Relaxed structures: amorphous Si61Ta34Al5 oxide

A learned potential made each cell by melting and quenching, and set its density. DFT then relaxed only the atoms.

A cell of the glass (AlO56Si16Ta9), relaxed in r2SCAN:
82
Lattice="10.9068 0 0 0 10.9068 0 0 0 10.9068" pbc="T T T"
O 2.602 0.536 0.277
Ta 7.166 9.504 0.348
O 7.55 0.49 0.392
O 9.666 2.44 0.431
O 9.285 9.615 0.351
Si 3.569 6.559 0.481
O 2.335 5.48 0.553
Si 9.419 8.001 0.618
Si 2.233 3.871 0.744
O 7.824 7.741 0.847
Si 10.257 3.85 0.949
O 4.833 5.59 0.946
O 5.618 9.419 1.362
Ta 9.074 0.908 1.489
O 3.54 3.376 1.592
O 0.86 3.572 1.557
O 3.566 7.7 1.614
O 0.108 0.522 1.784
O 10.234 7.471 1.917
Si 4.738 4.386 2.036
O 1.305 9.043 1.951
Ta 1.896 10.821 1.952
O 6.186 3.641 2.088
O 9.228 4.497 2.06
Si 4.507 8.781 2.387
O 8.449 2.137 2.735
O 3.55 10.057 2.713
O 8.493 10.425 2.768
Si 0.338 8.186 2.951
Ta 7.705 3.967 3.145
O 1.993 0.97 3.636
O 4.355 4.793 3.564
O 5.298 8.059 3.561
O 7.161 5.677 3.724
O 1.06 7.13 3.932
O 10.559 9.269 3.925
Si 8.974 9.636 4.08
Al 6.724 7.359 4.245
O 8.135 8.313 4.252
O 7.356 3.163 4.923
Si 3.803 4.646 5.066
Ta 2.387 1.446 5.349
O 3.046 3.188 5.328
O 2.635 5.677 5.329
Si 1.265 6.501 5.413
O 8.965 10.615 5.385
O 0.03 5.5 5.766
O 3.838 0.6 6.046
O 6.257 7.413 6.023
O 5.003 4.863 6.122
O 8.326 5.774 6.223
O 1.156 0.724 6.568
O 9.422 3.443 6.643
O 1.539 7.547 6.615
Ta 7.619 2.62 6.719
Si 9.702 5.043 6.715
Ta 6.561 5.669 6.939
Si 8.818 10.465 6.984
O 5.784 1.93 7.069
O 7.798 9.255 7.295
Si 4.685 0.849 7.48
O 8.288 1.01 7.473
O 4.14 7.985 7.559
O 5.306 10.31 7.694
O 7.095 4.032 7.827
Ta 6.064 8.561 7.77
O 10.231 10.217 7.763
Si 0.797 10.811 7.969
O 9.891 5.529 8.227
Ta 2.452 7.804 8.318
O 6.38 6.698 8.448
O 1.808 9.587 8.393
O 3.641 1.268 8.69
O 1.253 6.447 9.038
O 1.036 1.008 9.124
Si 10.682 6.025 9.532
O 6.485 9.049 9.605
Si 2.443 1.451 9.821
O 3.49 7.318 9.965
O 9.991 7.332 10.178
O 2.313 3.008 10.259
O 10.546 4.841 10.616

A cell of the glass (AlO56Si16Ta9), relaxed in r2SCAN:
82
Lattice="10.9068 0 0 0 10.9068 0 0 0 10.9068" pbc="T T T"
O 6.646 6.529 0.017
O 9.098 10.023 0.216
O 3.598 2.14 0.271
O 1.791 5.223 0.316
Ta 8.718 3.662 0.371
O 6.632 10.85 0.623
Si 9.847 8.725 0.71
Ta 8.408 0.796 0.956
O 4.363 5.981 1.034
O 7.392 2.439 1.099
O 8.855 7.553 1.185
Si 7.592 6.558 1.345
O 7.996 5.033 1.514
O 1.25 2.049 1.639
Si 2.842 2.066 1.695
Ta 2.857 5.261 1.79
O 0.059 9.077 1.846
O 9.835 3.332 2.101
O 3.288 3.556 2.337
O 9.349 0.703 2.558
O 3.347 0.806 2.573
O 6.781 7.048 2.66
Ta 10.749 2.114 3.06
O 2.204 6.405 3.119
Si 0.479 9.554 3.328
O 0.883 0.211 3.561
O 2.045 8.995 3.641
O 1.066 3.245 4.09
Si 6.966 6.996 4.259
Si 2.362 7.511 4.313
Ta 2.88 0.256 4.378
O 10.436 8.825 4.4
O 8.502 7.002 4.728
O 3.872 7.476 4.814
O 3.652 1.877 4.922
O 9.892 2.229 4.892
O 6.281 2.945 4.917
O 6.23 5.687 4.861
O 6.315 8.353 4.859
O 4.266 10.026 4.934
O 10.507 5.321 5.196
Ta 10.241 7.177 5.445
O 1.323 7.25 5.491
Si 4.856 8.596 5.46
Ta 0.02 3.543 5.733
Si 4.941 2.416 5.757
Si 6.242 4.366 5.778
O 1.825 0.089 5.965
O 4.763 3.943 6.404
O 5.279 1.234 6.766
O 1.549 3.23 6.856
O 7.351 4.512 6.942
O 4.897 8.374 7.056
O 9.785 3.673 7.317
O 10.048 7.471 7.258
Si 1.781 10.688 7.555
O 7.807 2.016 7.787
Si 8.278 3.535 7.899
O 0.664 9.562 7.872
Al 6.451 1.042 7.98
O 3.222 10.128 8.009
Si 1.893 2.661 8.327
O 1.456 1.113 8.388
O 3.473 2.849 8.662
Ta 0.476 7.822 8.669
O 0.723 5.916 8.845
Ta 4.078 8.579 8.763
O 6.616 10.411 8.783
O 2.348 7.924 9.013
O 4.664 6.799 9.386
O 1.091 3.395 9.505
O 8.1 3.98 9.466
O 5.5 1.492 9.62
Si 4.439 2.741 9.943
Si 0.667 4.836 10.035
O 5.124 4.212 10.212
O 4.635 9.661 10.247
Si 5.85 10.748 10.164
O 10.67 8.134 10.324
Si 5.244 5.835 10.523
O 9.481 1.865 10.774
O 10.213 4.844 10.819

A cell of the glass (Al2O53Si15Ta8), relaxed in r2SCAN:
78
Lattice="10.7015 0 0 0 10.7015 0 0 0 10.7015" pbc="T T T"
Si 8.139 5.105 0.043
O 0.409 7.322 0.034
O 4.573 7.92 0.232
O 2.883 1.352 0.273
O 9.572 5.248 0.745
O 9.594 9.772 0.892
O 10.615 1.371 1.134
O 6.701 2.231 1.182
O 7.012 4.937 1.167
Ta 3.719 6.62 1.409
O 1.972 5.986 1.74
Ta 0.117 6.297 1.717
Si 3.239 1.405 1.844
O 3.994 0.009 2.136
O 4.209 2.679 2.145
Ta 5.767 3.782 2.122
O 4.772 5.436 2.366
Si 9.701 9.354 2.428
O 10.191 7.828 2.596
O 3.51 8.083 2.615
Si 0.315 1.233 2.698
O 1.907 1.559 2.759
O 8.231 9.487 3.066
O 0.201 10.273 3.143
Si 4.008 9.509 3.234
O 10.628 5.311 3.363
O 5.58 9.237 3.573
O 10.025 1.985 3.661
O 6.451 3.749 3.792
Si 7.036 9.558 4.137
O 3.048 9.9 4.434
O 7.068 0.348 4.772
Si 10.261 5.006 4.936
O 8.595 5.016 4.96
Al 1.428 10.099 4.984
O 7.377 8.457 5.296
Al 10.345 1.998 5.419
O 0.845 0.816 5.649
O 0.066 3.667 5.605
Ta 6.924 4.471 5.608
O 5.52 5.754 5.604
O 0.961 8.651 5.758
O 0.109 6.212 5.865
O 2.707 6.653 6.216
O 6.398 2.822 6.287
O 8.845 1.654 6.374
Ta 7.118 1.003 6.519
Si 1.141 7.264 6.487
O 5.196 0.15 6.687
Si 7.575 8.518 6.888
Ta 4.368 6.459 7.009
O 7.468 5.062 7.402
O 7.675 10.013 7.401
O 8.739 7.528 7.493
O 6.39 7.449 7.564
O 4.303 4.921 8.017
Si 7.677 6.459 8.127
O 1.017 7.372 8.111
Si 4.767 0.454 8.185
O 3.982 7.687 8.341
O 3.353 1.203 8.375
O 6.134 1.36 8.582
O 10.621 9.526 9.26
O 4.768 9.962 9.284
O 0.827 1.398 9.355
O 2.622 3.428 9.406
Si 2.375 1.825 9.514
Si 3.982 4.287 9.52
Si 0.882 8.233 9.483
O 7.806 6.33 9.722
Si 3.927 8.644 9.657
O 8.459 1.088 9.83
O 8.125 3.759 9.814
O 2.342 8.879 9.901
O 5.286 3.444 10.009
Ta 6.965 2.325 10.071
Ta 10.135 0.384 10.266
O 3.748 5.513 10.504

A cell of the glass (AlO56Si16Ta9), relaxed in r2SCAN:
82
Lattice="10.9068 0 0 0 10.9068 0 0 0 10.9068" pbc="T T T"
Ta 7.902 8.9 0.009
O 4.16 5.512 0.324
O 6.206 9.511 0.433
O 0.622 7.873 0.641
Si 1.894 8.842 0.943
O 8.817 10.364 0.915
Si 0.454 6.296 0.98
O 3.24 7.887 1.145
O 4.702 0.566 1.169
O 6.872 2.321 1.17
O 3.773 3.08 1.166
O 8.206 7.608 1.347
Si 3.367 6.288 1.527
Ta 8.402 1.17 1.648
O 1.841 5.741 1.585
Si 3.936 1.728 2.006
O 10.213 6.001 2.05
Ta 5.596 10.106 2.231
O 2.486 1.131 2.441
O 1.58 9.561 2.354
O 6.502 5.837 2.572
O 7.015 0.29 2.742
Si 7.344 7.213 2.687
O 6.369 8.481 2.93
O 9.472 1.886 3
O 3.975 5.893 2.957
Si 2.464 10.601 3.213
O 3.995 10.009 3.29
O 4.721 1.847 3.445
Si 9.853 6.145 3.6
Si 5.367 5.569 3.748
O 8.46 6.922 3.828
O 9.761 4.578 4.106
O 5.509 4.081 4.383
O 0.02 7.064 4.387
O 1.806 10.78 4.656
Ta 9.536 2.851 4.753
O 7.673 2.447 4.876
O 5.559 6.619 4.905
Ta 5.784 2.248 4.964
O 0.282 1.997 5.195
O 5.997 0.349 5.41
Si 0.911 0.589 5.788
Si 0.14 7.136 5.998
O 10.5 10.622 6.121
O 10.837 5.604 6.414
O 1.603 7.628 6.394
Al 5.51 7.107 6.532
O 9.396 3.427 6.619
O 6.119 8.726 6.577
Si 6.372 10.286 6.68
O 5.082 2.485 6.761
O 9.931 8.043 6.788
O 7.976 10.517 7.001
O 1.826 0.653 7.117
O 3.985 6.891 7.297
Si 10.138 4.591 7.431
O 6.411 5.877 7.505
Ta 9.593 9.732 7.57
Si 2.563 7.396 7.685
O 5.501 0.024 7.9
O 9.116 5.493 8.324
O 2.674 8.936 8.273
O 0.402 4.06 8.396
Ta 4.993 1.752 8.527
O 1.822 6.37 8.727
O 0.127 10.373 8.702
Ta 2.018 10.566 8.834
Ta 7.405 5.712 9.003
O 3.371 1.013 9.191
O 8.761 9.21 9.253
O 6.7 1.781 9.415
Si 1.196 5.029 9.42
O 4.68 3.417 9.561
O 7.209 7.269 9.903
O 2.268 4.082 10.128
O 7.319 4.224 10.169
O 0.106 5.528 10.518
Si 7.418 2.662 10.57
Si 3.758 4.004 10.738
O 2.052 9.943 10.684
O 8.917 2.063 10.881

A cell of the glass (AlO56Si16Ta9), relaxed in r2SCAN:
82
Lattice="10.9068 0 0 0 10.9068 0 0 0 10.9068" pbc="T T T"
O 8.961 0.338 0.139
O 10.879 2.284 0.337
Si 3.185 10.432 0.328
O 4.105 4.192 0.48
O 10.176 8.934 0.51
O 2.025 9.296 0.533
Si 2.832 5.281 0.619
O 7.188 4.983 0.668
Si 10.882 3.79 0.919
O 1.455 4.451 0.903
O 4.646 10.003 0.909
O 2.775 0.863 1.172
O 7.188 9.198 1.254
Ta 5.703 4.083 1.397
O 5.913 2.297 1.582
Si 5.815 9.639 1.95
O 3.221 6.091 2.014
O 10.125 3.749 2.355
Ta 2.797 1.37 3.007
O 5.209 8.578 2.971
O 6.243 10.895 2.951
O 5.079 4.683 3.054
O 7.732 2.888 3.183
O 1.51 2.48 3.341
Ta 6.234 1.719 3.545
Si 9.324 3.021 3.547
Si 3.832 5.718 3.497
O 4.421 2.134 3.717
O 9.826 1.527 3.921
O 2.646 10.753 4.03
O 2.601 5.226 4.449
O 4.666 6.704 4.475
O 1.98 7.841 4.5
Si 5.153 8.257 4.563
O 9.306 4.014 4.835
O 8.654 10.268 4.799
Si 9.952 0.322 5.012
O 0.373 10.339 4.993
O 6.669 8.44 5.141
O 6.523 1.723 5.439
O 4.053 9.078 5.394
Ta 2.091 9.536 5.451
Ta 1.648 6.401 5.681
O 10.728 5.919 5.835
Si 7.931 9.206 5.822
O 9.057 8.195 6.394
O 9.967 1.029 6.486
Ta 9.314 4.869 6.506
O 7.503 5.541 6.568
O 0.902 8.159 6.668
Si 6.674 2.38 6.919
O 7.43 10.133 7.025
O 8.236 2.925 7.062
O 5.746 3.684 7.084
O 2.538 6.074 7.234
O 2.455 10.296 7.156
O 10.495 3.606 7.358
Si 9.676 2.207 7.51
Si 6.316 5.114 7.645
O 4.972 10.295 7.752
Ta 10.284 7.937 7.915
O 6.531 1.369 8.145
O 5.161 6.079 8.104
Si 6.457 10.643 8.186
O 9.578 6.164 8.333
Si 3.534 9.863 8.32
Al 3.547 6.618 8.613
O 3.523 8.323 8.65
O 7.287 4.759 8.942
O 9.263 9.162 8.875
O 9.696 1.71 9.005
O 0.683 8.237 9.341
O 6.911 10.073 9.614
O 3.302 10.761 9.665
O 0.462 10.849 10.092
Ta 8.418 5.606 10.176
O 2.905 6.072 10.161
Si 10.248 1.065 10.386
O 8.154 7.358 10.461
Si 0.622 9.28 10.592
Ta 8.401 9.418 10.683
O 9.942 4.75 10.877

A cell of the glass (AlO56Si16Ta9), relaxed in r2SCAN:
82
Lattice="10.9068 0 0 0 10.9068 0 0 0 10.9068" pbc="T T T"
O 2.937 5.92 0.217
Al 10.517 7.639 0.23
Ta 4.919 5.665 0.381
Ta 7.134 8.023 0.482
Si 1.327 10.07 0.54
O 7.41 1.817 0.703
O 6.762 6.198 0.817
O 8.938 8.073 0.753
O 4.891 7.738 0.893
Si 4.054 9.137 1.05
O 2.434 9.007 1.09
O 0.598 6.892 1.451
O 6.898 9.415 1.719
O 0.34 10.389 1.789
Ta 2.076 5.87 1.885
O 4.078 4.733 2.009
O 4.499 9.867 2.445
O 9.133 0.879 2.476
Ta 7.532 1.988 2.551
O 1.409 4.344 2.769
Si 10.549 0.346 3.009
O 5.923 3.098 2.996
Si 6.032 9.987 2.971
O 3.052 6.919 3.114
O 0.7 1.624 3.19
O 8.583 3.464 3.18
O 6.504 0.576 3.296
Si 4.554 3.858 3.318
O 3.31 2.91 3.846
Ta 1.402 2.978 4.211
O 6.328 9.127 4.283
O 4.654 5.083 4.414
Si 3.679 6.386 4.529
O 10.373 10.582 4.487
Si 9.126 3.417 4.719
O 10.696 3.865 4.815
O 8.944 1.838 5.067
O 7.077 6.768 5.119
O 4.507 7.556 5.239
O 2.294 5.902 5.264
Si 6.063 8.008 5.397
O 8.22 4.404 5.618
O 0.925 1.617 5.87
Ta 9.792 0.449 6.244
Si 7.663 5.769 6.253
O 2.31 3.539 6.359
Si 2.38 5.159 6.697
O 8.254 10.433 6.829
O 6.33 8.567 6.88
O 8.868 6.532 7.04
Si 1.736 2.17 7.187
O 6.457 5.467 7.28
O 3.772 5.704 7.258
O 9.486 1.872 7.464
O 1.154 5.479 7.643
O 0.022 10.486 7.647
O 2.88 1.235 7.773
O 0.238 7.94 7.974
Si 5.083 5.254 8.062
Ta 10.361 6.15 8.155
Ta 6.922 9.853 8.194
O 4.822 3.688 8.338
O 5.278 10.661 8.251
O 0.825 2.63 8.449
O 9.749 4.334 8.391
Si 0.778 9.34 8.513
Si 10.117 2.791 8.609
O 2.366 9.576 8.576
O 6.895 2.458 9.204
Ta 3.546 0.123 9.263
O 5.09 6.091 9.446
O 7.855 0.088 9.521
Si 5.388 2.875 9.613
O 7.001 8.481 9.561
O 10.186 6.449 9.945
O 4.392 1.688 9.985
O 9.461 2.227 9.995
Si 7.957 1.599 10.074
O 0.396 9.169 10.304
O 2.037 0.328 10.607
O 4.436 9.966 10.636
O 5.427 3.903 10.864
